Relaxed point defects in Sc4ZrNb3Al6 (P6mm)

Each is one defect in a periodic cell, named by the atoms that it adds and removes. Nearby atoms may have rearranged, and its site needn't be the most stable one. Unless it was free, the lattice is the bulk crystal's, which may come from another functional.

One Sc vacancy (Al24Nb12Sc15Zr4), relaxed in r2SCAN:
55
Lattice="0 0 10.5449 10.6768 0 0 -5.3384 9.2464 0" pbc="T T T"
Sc 2.678 1.536 -0.001
Sc 7.999 1.536 -0.001
Sc 0 3.082 0.001
Sc 0 6.174 -0.001
Sc 5.338 6.164 -0.001
Zr 0 0.005 1.273
Zr 5.338 0 1.268
Zr -2.665 4.621 1.273
Zr 2.665 4.621 1.273
Al 2.667 0.006 2.723
Al 8.01 0.006 2.723
Al -1.327 2.316 2.689
Al 1.327 2.316 2.689
Al 3.998 2.311 2.723
Al 6.679 2.311 2.723
Al 0 4.615 2.689
Al 5.338 4.62 2.718
Al -4.001 6.936 2.718
Al -1.331 6.93 2.723
Al 1.331 6.93 2.723
Al 4.001 6.936 2.718
Nb 5.338 0 4.104
Nb 2.734 4.661 4.099
Nb 7.943 4.661 4.099
Nb 5.338 9.172 4.099
Sc 2.531 1.621 5.309
Sc 8.146 1.621 5.309
Sc 5.338 3.065 5.31
Sc 0 6.005 5.309
Sc 5.338 6.164 5.31
Sc -2.655 7.714 5.31
Sc 2.655 7.714 5.31
Nb 5.338 0 6.515
Nb 2.732 4.659 6.516
Nb 7.945 4.659 6.516
Nb 5.338 9.174 6.516
Al 2.666 0.005 7.907
Al 8.011 0.005 7.907
Al -1.329 2.315 7.944
Al 1.329 2.315 7.944
Al 3.998 2.312 7.907
Al 6.679 2.312 7.907
Al 0 4.617 7.944
Al 5.338 4.621 7.913
Al -4.002 6.936 7.913
Al -1.332 6.929 7.907
Al 1.332 6.929 7.907
Al 4.002 6.936 7.913
Nb 0 0.007 9.245
Nb -2.663 4.62 9.245
Nb 2.663 4.62 9.245
Nb 5.338 0 9.251
Sc 5.338 3.09 10.544
Sc -2.676 7.702 10.544
Sc 2.676 7.702 10.544

One Zr vacancy (Al24Nb12Sc16Zr3, net moment 3.3 μB), relaxed in r2SCAN:
55
Lattice="0 0 10.5449 10.6768 0 0 -5.3384 9.2464 0" pbc="T T T"
Sc 2.686 1.551 0.016
Sc 7.991 1.551 0.016
Sc 0 3.102 0.016
Sc 5.338 6.145 0.016
Sc -2.652 7.696 0.016
Sc 2.652 7.696 0.016
Zr 5.338 0 1.261
Zr -2.669 4.623 1.261
Zr 2.669 4.623 1.261
Al 2.671 0 2.707
Al 8.006 0 2.707
Al -1.336 2.313 2.707
Al 1.336 2.313 2.707
Al 4.001 2.31 2.704
Al 6.675 2.31 2.704
Al 0 4.62 2.704
Al 5.338 4.626 2.704
Al -4.003 6.933 2.707
Al -1.337 6.936 2.704
Al 1.337 6.936 2.704
Al 4.003 6.933 2.707
Nb 0 0 3.928
Nb 5.338 0 4.11
Nb -2.669 4.623 4.11
Nb 2.669 4.623 4.11
Sc 2.653 1.532 5.301
Sc 8.024 1.532 5.301
Sc 0 3.063 5.301
Sc 5.338 3.082 5.309
Sc 0 6.164 5.309
Sc 5.338 6.183 5.301
Sc -2.685 7.715 5.301
Sc 2.685 7.715 5.301
Nb 0 0 6.481
Nb 5.338 0 6.531
Nb -2.669 4.623 6.531
Nb 2.669 4.623 6.531
Al 2.65 0 7.937
Al 8.027 0 7.937
Al -1.325 2.295 7.937
Al 1.325 2.295 7.937
Al 4.002 2.31 7.923
Al 6.675 2.31 7.923
Al 0 4.621 7.923
Al 5.338 4.626 7.923
Al -1.337 6.936 7.923
Al 1.337 6.936 7.923
Al -4.014 6.952 7.937
Al 4.014 6.952 7.937
Nb 0 0 9.261
Nb 5.338 0 9.265
Nb -2.669 4.623 9.265
Nb 2.669 4.623 9.265
Sc 5.338 3.082 10.542
Sc 0 6.164 10.542

One Nb vacancy (Al24Nb11Sc16Zr4, net moment 3.2 μB), relaxed in r2SCAN:
55
Lattice="0 0 10.5449 10.6768 0 0 -5.3384 9.2464 0" pbc="T T T"
Zr 0 0 1.194
Zr 5.338 0 1.246
Zr -2.669 4.623 1.246
Zr 2.669 4.623 1.246
Al 2.646 0 2.677
Al 8.031 0 2.677
Al -1.323 2.291 2.677
Al 1.323 2.291 2.677
Al 4.001 2.31 2.694
Al 6.676 2.31 2.694
Al 0 4.62 2.694
Al 5.338 4.626 2.694
Al -1.337 6.936 2.694
Al 1.337 6.936 2.694
Al -4.016 6.955 2.677
Al 4.016 6.955 2.677
Nb 0 0 4.133
Nb 5.338 0 4.069
Nb -2.669 4.623 4.069
Nb 2.669 4.623 4.069
Sc 2.656 1.534 5.301
Sc 8.021 1.534 5.301
Sc 0 3.067 5.301
Sc 5.338 3.082 5.298
Sc 0 6.164 5.298
Sc 5.338 6.179 5.301
Sc -2.682 7.713 5.301
Sc 2.682 7.713 5.301
Nb 5.338 0 6.496
Nb -2.669 4.623 6.496
Nb 2.669 4.623 6.496
Nb 0 0 6.64
Al 2.691 0 7.887
Al 7.986 0 7.887
Al -1.345 2.33 7.887
Al 1.345 2.33 7.887
Al 4.005 2.312 7.906
Al 6.671 2.312 7.906
Al 0 4.625 7.906
Al 5.338 4.621 7.906
Al -3.993 6.916 7.887
Al -1.333 6.934 7.906
Al 1.333 6.934 7.906
Al 3.993 6.916 7.887
Nb 5.338 0 9.254
Nb -2.669 4.623 9.254
Nb 2.669 4.623 9.254
Sc 2.713 1.567 10.529
Sc 7.964 1.567 10.529
Sc 0 3.133 10.529
Sc 5.338 3.082 10.533
Sc 5.338 6.113 10.529
Sc 0 6.164 10.533
Sc -2.625 7.68 10.529
Sc 2.625 7.68 10.529

One Al vacancy (Al23Nb12Sc16Zr4), relaxed in r2SCAN:
55
Lattice="0 0 10.5449 10.6768 0 0 -5.3384 9.2464 0" pbc="T T T"
Zr 5.344 0 1.241
Zr 10.672 0 1.241
Zr -2.669 4.632 1.253
Zr 2.669 4.615 1.253
Al 2.669 0 2.702
Al 8.008 0 2.697
Al -1.332 2.306 2.701
Al 1.335 2.304 2.702
Al 4.003 2.304 2.702
Al 6.67 2.306 2.701
Al 0 4.623 2.703
Al 5.338 4.623 2.703
Al -4.003 6.943 2.702
Al -1.335 6.943 2.702
Al 1.332 6.94 2.701
Al 4.007 6.94 2.701
Nb 5.349 0 4.107
Nb 10.666 0 4.107
Nb -2.669 4.638 4.093
Nb 2.669 4.608 4.093
Sc 2.669 1.538 5.312
Sc 8.008 1.535 5.309
Sc 0.007 3.074 5.317
Sc 5.332 3.074 5.317
Sc -0.007 6.172 5.317
Sc 5.345 6.172 5.317
Sc -2.669 7.709 5.312
Sc 2.669 7.711 5.309
Nb 5.426 0 6.538
Nb 10.589 0 6.538
Nb 2.669 4.585 6.527
Nb -2.669 4.661 6.527
Al 8.008 0 7.926
Al 1.328 2.237 7.924
Al 4.01 2.237 7.924
Al -1.346 2.338 7.923
Al 6.685 2.338 7.923
Al 0 4.623 7.925
Al 5.338 4.623 7.925
Al 1.346 6.909 7.923
Al 3.992 6.909 7.923
Al -4.01 7.009 7.924
Al -1.328 7.009 7.924
Nb 5.421 0 9.245
Nb 10.594 0 9.245
Nb 2.669 4.581 9.259
Nb -2.669 4.665 9.259
Sc 2.669 1.542 10.542
Sc 8.008 1.537 10.54
Sc 0.009 3.072 10.533
Sc 5.33 3.072 10.533
Sc -0.009 6.175 10.533
Sc 5.347 6.175 10.533
Sc -2.669 7.704 10.542
Sc 2.669 7.709 10.54
